Relaxed surfaces of NaP4Ga3Sn (P3m1)

Miller indices refer to the conventional cell with roughly a = 3.9 Å, c = 15.2 Å. A slab's termination, or an adsorbate's site, needn't be the most stable one. Unless it was free, the lattice is the bulk crystal's, which may come from another functional.

A (0001) slab (6 Ga, 2 Na, 8 P and 2 Sn atoms), relaxed in r2SCAN with the first 8 atoms held:
18
Lattice="3.861 0 0 0 6.6875 0 0 0 30.0328" pbc="T T F"
P 1.931 1.115 12.544
P 0 4.458 12.544
Ga 0 0 13.295
Ga 1.931 3.344 13.295
P 0 0 15.692
P 1.931 3.344 15.692
Ga 0 2.229 16.457
Ga 1.931 5.573 16.457
Na 0 6.665 7.675
P 0 2.221 9.299
P 1.931 5.576 9.346
Ga 1.931 1.147 10.145
Ga 0 4.423 10.104
Sn 0 2.2 19.138
Sn 1.931 5.6 19.176
P 1.931 1.122 20.432
P 0 4.443 20.395
Na 1.931 3.36 22.122

A (11-20) slab (18 Ga, 6 Na, 24 P and 6 Sn atoms), relaxed in r2SCAN:
54
Lattice="6.6875 0 0 0 15.2128 0 0 0 24.4726" pbc="T T F"
P 1.01 5.207 7.229
P 3.21 8.296 7.197
P 1.265 12.974 7.283
Na 3.395 0.013 7.39
P 5.563 1.914 7.385
Sn 5.889 11.685 7.484
Ga 5.242 9.074 7.849
Ga 0.815 2.976 7.902
Ga 3.048 6.053 7.877
Na 0.076 15.093 9.106
Sn 2.24 11.714 9.218
P 4.498 12.922 9.239
P 2.273 1.866 9.343
Ga 4.51 2.695 9.316
Ga 0.035 5.843 9.284
Ga 2.287 9.058 9.269
P 4.494 5.093 9.391
P 0.055 8.237 9.39
P 1.134 5.097 11.244
P 3.358 8.264 11.244
P 1.173 12.925 11.248
P 5.598 1.853 11.272
Ga 1.133 2.688 11.299
Ga 3.361 5.866 11.319
Ga 5.586 9.049 11.312
Sn 5.613 11.728 11.251
Na 3.388 15.12 11.296
P 2.254 1.853 13.2
Ga 4.476 2.688 13.174
P 4.478 5.097 13.229
Ga 0.018 5.866 13.154
P 0.014 8.264 13.229
Ga 2.242 9.049 13.161
Sn 2.269 11.728 13.222
P 4.517 12.925 13.225
Na 0.045 15.12 13.176
P 5.616 1.866 15.13
P 1.15 5.093 15.082
P 3.399 8.237 15.083
Ga 1.166 2.695 15.156
Ga 3.379 5.843 15.188
Ga 5.631 9.058 15.204
P 1.155 12.922 15.234
Sn 5.584 11.714 15.255
Na 3.42 15.093 15.367
Ga 4.158 2.976 16.57
Ga 6.392 6.053 16.596
Ga 1.898 9.074 16.624
Sn 2.545 11.685 16.989
Na 0.051 0.013 17.083
P 2.219 1.914 17.088
P 4.354 5.207 17.244
P 4.609 12.974 17.19
P 6.553 8.296 17.276

A (0001) slab (3 Ga, 1 Na, 4 P and 1 Sn atoms), relaxed in r2SCAN with the first 4 atoms held:
9
Lattice="3.861 0 0 -1.9305 3.3438 0 0 0 27.7929" pbc="T T F"
P 1.931 1.115 12.544
Ga 0 0 13.295
P 0 0 15.692
Ga 0 2.229 16.457
Na 0 0 7.562
P 0 2.229 9.304
Ga 1.931 1.115 10.193
Sn 0 2.229 19.12
P 1.931 1.115 20.28

A (01-16) slab (36 Ga, 12 Na, 48 P and 12 Sn atoms), relaxed in r2SCAN with the first 38 atoms held:
108
Lattice="7.7221 0 0 0 25.1781 0 0 0 26.942" pbc="T T F"
Na 0 5.324 11.451
Na 3.861 5.324 11.451
P 1.931 3.082 12.562
P 5.792 3.082 12.562
P 0 10.028 12.626
P 3.861 10.028 12.626
Ga 1.931 11.422 12.631
Ga 5.792 11.422 12.631
P 0 15.531 12.747
P 3.861 15.531 12.747
Ga 1.931 16.872 12.822
Ga 5.792 16.872 12.822
Sn 0 1.442 12.88
Sn 3.861 1.442 12.88
P 0 20.985 12.932
P 3.861 20.985 12.932
Ga 1.931 22.335 12.997
Ga 5.792 22.335 12.997
Na 1.931 7.988 13.471
Na 5.792 7.988 13.471
P 0 5.746 14.582
P 3.861 5.746 14.582
P 1.931 12.692 14.646
P 5.792 12.692 14.646
Ga 0 14.087 14.652
Ga 3.861 14.087 14.652
P 1.931 18.195 14.768
P 5.792 18.195 14.768
Ga 0 19.537 14.843
Ga 3.861 19.537 14.843
Sn 1.931 4.106 14.901
Sn 5.792 4.106 14.901
P 1.931 23.65 14.953
P 5.792 23.65 14.953
Ga 0 25 15.017
Ga 3.861 25 15.017
Na 0 10.652 15.491
Na 3.861 10.652 15.491
Na 0 24.661 7.578
Sn 3.861 21.014 8.357
P 3.861 4.621 8.537
P 0 10.115 8.502
P 3.861 10.115 8.503
P 1.958 22.83 8.497
P 5.764 22.83 8.497
P 0 4.593 8.559
P 3.861 15.539 8.705
P 0 15.552 8.716
Ga 1.928 5.787 9.013
Ga 5.794 5.787 9.013
Ga 1.93 11.208 9.143
Ga 5.792 11.208 9.143
Sn 0 21.442 9.157
Na 1.968 2.663 9.424
Na 5.754 2.663 9.424
Ga 1.936 16.625 9.361
Ga 5.786 16.625 9.361
P 0 0.385 10.544
P 3.861 0.402 10.536
Ga 0 8.838 10.522
Ga 3.861 8.833 10.519
P 1.928 7.435 10.632
P 5.794 7.435 10.632
P 1.932 12.897 10.746
P 5.79 12.897 10.746
Ga 0 14.235 10.726
Ga 3.861 14.242 10.727
Ga 3.861 19.845 10.811
Sn 1.945 23.907 10.828
Sn 5.777 23.907 10.828
P 1.993 18.349 10.934
P 5.729 18.349 10.934
Ga 0 19.521 11.038
P 1.926 8.473 16.602
P 5.796 8.473 16.602
Ga 1.943 16.697 16.634
Ga 5.779 16.697 16.634
P 0 15.348 16.697
P 3.861 15.342 16.685
P 0 20.921 16.77
P 3.861 20.871 16.816
Sn 0 6.893 16.888
Sn 3.861 6.9 16.889
Ga 1.942 22.247 16.911
Ga 5.78 22.247 16.911
P 0 1.165 16.97
P 3.861 1.161 16.975
Ga 1.932 2.521 17.082
Ga 5.79 2.521 17.082
Na 1.976 13.258 17.502
Na 5.746 13.258 17.502
Ga 0 19.125 18.217
Ga 3.861 19.067 18.287
Ga 0 24.539 18.441
Ga 3.861 24.542 18.449
P 0 11.402 18.485
P 3.861 11.355 18.5
Ga 0 4.842 18.552
Ga 3.861 4.845 18.55
P 1.907 17.951 18.759
P 5.815 17.951 18.759
Sn 1.918 9.87 18.868
Sn 5.804 9.87 18.868
P 1.931 23.396 18.997
P 5.791 23.396 18.997
P 1.932 3.688 19.147
P 5.79 3.688 19.147
Na 0 15.917 19.52

A (01-13) slab (12 Ga, 4 Na, 16 P and 4 Sn atoms), relaxed in r2SCAN with the first 12 atoms held:
36
Lattice="3.861 0 0 -1.9305 18.2224 0 0 0 25.6566" pbc="T T F"
P 1.931 12.429 11.344
Ga 0 13.681 11.854
P 0 9.187 12.147
Ga 1.931 10.428 12.664
P 1.931 5.879 12.993
Na 0 3.674 13.112
Sn 1.931 17.761 13.169
P 1.931 1.191 13.414
Ga 0 7.192 13.462
P 0 14.27 14.135
Ga 1.931 15.522 14.645
P 1.931 11.028 14.938
Sn 1.931 13.84 7.281
Na 1.931 18.048 7.416
P 1.931 2 7.482
P 0 15.453 7.88
Ga 0 2.982 8.266
P 0 10.515 8.338
P 1.931 7.361 9.146
Ga 1.931 11.353 9.231
Ga 0 8.506 9.787
P 0 4.129 10.282
Na 1.931 1.84 10.438
Sn 0 15.881 10.363
Ga 1.931 5.516 10.569
P 1.931 17.536 10.645
Ga 0 12.264 15.486
Ga 1.931 8.882 15.783
Sn 1.931 1.741 15.934
Na 1.931 5.336 15.891
P 0 7.64 15.914
P 0 3.147 16.51
Ga 0 17.477 16.857
P 1.931 16.154 17.016
Ga 1.931 13.92 17.711
P 0 12.685 17.857
